Relaxed crystal structures

Cu3Fe4V6O24 (P-1), relaxed in r2SCAN+U:
{"group": "P-1", "cell": {"a": 6.575, "b": 8.037, "c": 9.766, "alpha": 106.22, "beta": 103.91, "gamma": 102.19}, "sites": [["Cu", "1a", 0, 0, 0], ["Cu", "2i", 0.2766, 0.7916, 0.2886], ["Fe", "2i", 0.0432, 0.7061, 0.5108], ["Fe", "2i", 0.3797, 0.4477, 0.1094], ["V", "2i", 0.1083, 0.6037, 0.8364], ["V", "2i", 0.2213, 0.1548, 0.7709], ["V", "2i", 0.4097, 0.2309, 0.377], ["O", "2i", 0.0044, 0.2126, 0.6693], ["O", "2i", 0.0754, 0.5579, 0.6459], ["O", "2i", 0.1252, 0.5209, 0.149], ["O", "2i", 0.1293, 0.8183, 0.92], ["O", "2i", 0.1835, 0.9385, 0.6853], ["O", "2i", 0.2088, 0.1915, 0.955], ["O", "2i", 0.2355, 0.2796, 0.4731], ["O", "2i", 0.2996, 0.0153, 0.2532], ["O", "2i", 0.3312, 0.5379, 0.9246], ["O", "2i", 0.3413, 0.7373, 0.49], ["O", "2i", 0.44, 0.3671, 0.2724], ["O", "2i", 0.4757, 0.2694, 0.7699]]}

BeO (P63mc), relaxed in r2SCAN+U:
{"group": "P6_3mc", "cell": {"a": 2.691, "c": 4.37}, "sites": [["Be", "2b", "1/3", "2/3", 0], ["O", "2b", "1/3", "2/3", 0.3777]]}

CuBe4AlO6 (P63/mmc), relaxed in r2SCAN+U:
{"group": "P6_3/mmc", "cell": {"a": 2.739, "c": 28.828}, "sites": [["Al", "2a", 0, 0, 0], ["Cu", "2b", 0, 0, 0.25], ["O", "4f", "1/3", "2/3", 0.0347], ["Be", "4f", "1/3", "2/3", 0.0913], ["O", "4f", "1/3", "2/3", 0.6097], ["Be", "4f", "1/3", "2/3", 0.6669], ["O", "4e", 0, 0, 0.1844]]}

CuBe4CoO6 (P63/mmc), relaxed in r2SCAN+U:
{"group": "P6_3/mmc", "cell": {"a": 2.738, "c": 28.853}, "sites": [["Co", "2a", 0, 0, 0], ["Cu", "2b", 0, 0, 0.25], ["O", "4f", "1/3", "2/3", 0.0352], ["Be", "4f", "1/3", "2/3", 0.0915], ["O", "4f", "1/3", "2/3", 0.6098], ["Be", "4f", "1/3", "2/3", 0.667], ["O", "4e", 0, 0, 0.1844]]}

CuBe5O6 (P42/mmc), relaxed in r2SCAN+U:
{"group": "P4_2/mmc", "cell": {"a": 2.722, "c": 24.106}, "sites": [["Cu", "2a", 0, 0, 0], ["Be", "4h", 0.5, 0.5, 0.0944], ["Be", "4g", 0, 0, 0.1722], ["Be", "2f", 0.5, 0.5, 0.25], ["O", "4i", 0, 0.5, 0.0563], ["O", "4i", 0, 0.5, 0.3667], ["O", "4i", 0, 0.5, 0.2111]]}

CuBe4AlO6 (P63/mmc), relaxed in PBEsol:
{"group": "P6_3/mmc", "cell": {"a": 2.742, "c": 28.763}, "sites": [["Al", "2a", 0, 0, 0], ["Cu", "2b", 0, 0, 0.25], ["O", "4f", "1/3", "2/3", 0.035], ["Be", "4f", "1/3", "2/3", 0.0917], ["O", "4f", "1/3", "2/3", 0.6102], ["Be", "4f", "1/3", "2/3", 0.6676], ["O", "4e", 0, 0, 0.1849]]}
